Relaxed structures: AlSb/AlAs0.25Sb0.75 on AlAs0.25Sb0.75(110)

Each layer is strained to the substrate's lattice, and an alloy is one quasirandom cell.

Bulk AlSb, strained in its (110) plane (AlSb), relaxed in r2SCAN+rVV10:
{"group": "Imm2", "cell": {"a": 4.271, "b": 4.419, "c": 6.04}, "sites": [["Al", "2a", 0, 0, 0.0029], ["Sb", "2b", 0, 0.5, 0.2471]]}

A superlattice of the two layers (64 Al, 8 As and 56 Sb atoms), relaxed in r2SCAN:
128
Lattice="8.5418 0 0 0 12.08 0 0 0 34.7556" pbc="T T T"
Al 0.004 0.012 1.126
Sb 2.14 4.534 1.142
Sb 6.403 4.536 1.109
Al 0.008 6.081 1.138
Al 4.263 6.097 1.115
Sb 2.139 10.549 1.08
Al 4.267 0.019 1.165
Sb 6.404 10.559 1.157
Sb 8.539 1.512 3.326
Al 2.136 3.053 3.35
Al 6.406 3.067 3.332
Sb 4.273 7.541 3.344
Al 2.135 9.081 3.309
Sb 4.274 1.515 3.354
Sb 8.54 7.54 3.354
Al 6.407 9.086 3.36
Al 0.002 0.035 5.541
Sb 2.135 10.564 5.528
Al 4.269 0.031 5.554
Sb 2.135 4.523 5.563
Sb 6.407 4.526 5.553
Al 0.002 6.068 5.56
Al 4.269 6.068 5.555
Sb 6.408 10.57 5.559
Sb 0.003 1.502 7.761
Sb 4.268 1.505 7.761
Al 2.135 3.049 7.772
Al 6.407 3.044 7.759
Sb 0.003 7.55 7.761
Sb 4.268 7.549 7.761
Al 2.135 9.099 7.756
Al 6.407 9.09 7.764
Al 0.002 0.032 9.977
Al 4.269 0.028 9.965
Sb 2.135 4.521 9.986
Sb 6.407 4.525 9.966
Al 0.002 6.068 9.964
Al 4.269 6.068 9.968
Sb 2.135 10.563 9.984
Sb 6.407 10.57 9.967
Sb 4.275 1.503 12.169
Sb 8.537 1.5 12.196
Al 2.135 3.039 12.197
Al 6.406 3.058 12.182
Sb 8.537 7.55 12.164
Sb 4.275 7.55 12.173
Al 2.135 9.086 12.205
Al 6.407 9.1 12.174
Al 0.01 0.019 14.408
Al 4.26 0.027 14.372
Sb 2.139 4.528 14.4
Sb 6.402 4.534 14.395
Al 0.011 6.075 14.365
Al 4.259 6.09 14.387
Sb 2.138 10.547 14.438
Sb 6.403 10.554 14.397
Sb 0.04 1.504 16.618
Sb 4.228 1.506 16.571
Al 6.407 3 16.573
Sb 0.043 7.532 16.581
Sb 4.227 7.532 16.624
Al 6.413 9.031 16.585
Al 2.131 3.118 16.657
Al 2.126 9.16 16.729
As 2.113 4.476 18.734
Al 0.114 5.95 18.71
Al 4.15 5.914 18.746
Sb 6.426 10.605 18.704
Al 4.157 11.99 18.693
Al 0.106 0.005 18.819
Sb 6.422 4.488 18.755
As 2.108 10.595 18.784
Al 2.044 2.99 20.747
As 0.069 1.46 20.842
Sb 4.231 1.47 20.822
Al 6.527 2.85 20.846
Sb 0.059 7.572 20.814
Sb 4.207 7.571 20.822
Al 6.404 9.028 20.814
Al 2.132 9.229 20.881
Al 0.121 0.01 22.889
Sb 2.12 4.482 22.958
Sb 6.424 4.484 22.957
Al 4.254 6.033 22.965
Al 0.018 6.058 22.976
As 2.111 10.59 22.986
Sb 6.422 10.59 22.959
Al 4.144 12.007 22.975
Sb 0.051 1.467 25.131
Sb 4.216 1.47 25.136
Al 6.409 2.958 25.125
Sb 0.056 7.565 25.143
Sb 4.214 7.565 25.142
Al 6.419 9.05 25.134
Al 2.118 9.236 25.121
Al 2.129 3.092 25.22
As 2.117 4.49 27.27
Sb 6.42 4.494 27.28
Al 4.148 5.942 27.274
Al 0.118 5.964 27.263
As 2.111 10.586 27.257
Sb 6.424 10.594 27.276
Al 4.157 11.984 27.267
Al 0.108 12.071 27.345
Al 2.043 3.005 29.278
As 0.071 1.47 29.354
Sb 4.228 1.482 29.383
Al 6.527 2.858 29.378
Sb 0.063 7.563 29.384
Sb 4.204 7.563 29.375
Al 6.405 9.013 29.379
Al 2.132 9.225 29.361
Al 0.112 0.022 31.4
Sb 2.116 4.477 31.5
Sb 6.428 4.479 31.495
Al 4.262 6.012 31.513
As 2.109 10.604 31.453
Sb 6.427 10.605 31.5
Al 4.154 12.008 31.53
Al 0.01 6.052 31.552
Al 2.126 9.182 33.526
Sb 0.014 1.461 33.653
Sb 4.257 1.462 33.705
Al 2.133 3.02 33.713
Al 6.409 3 33.689
Sb 0.021 7.586 33.702
Sb 4.25 7.585 33.654
Al 6.413 9.105 33.69
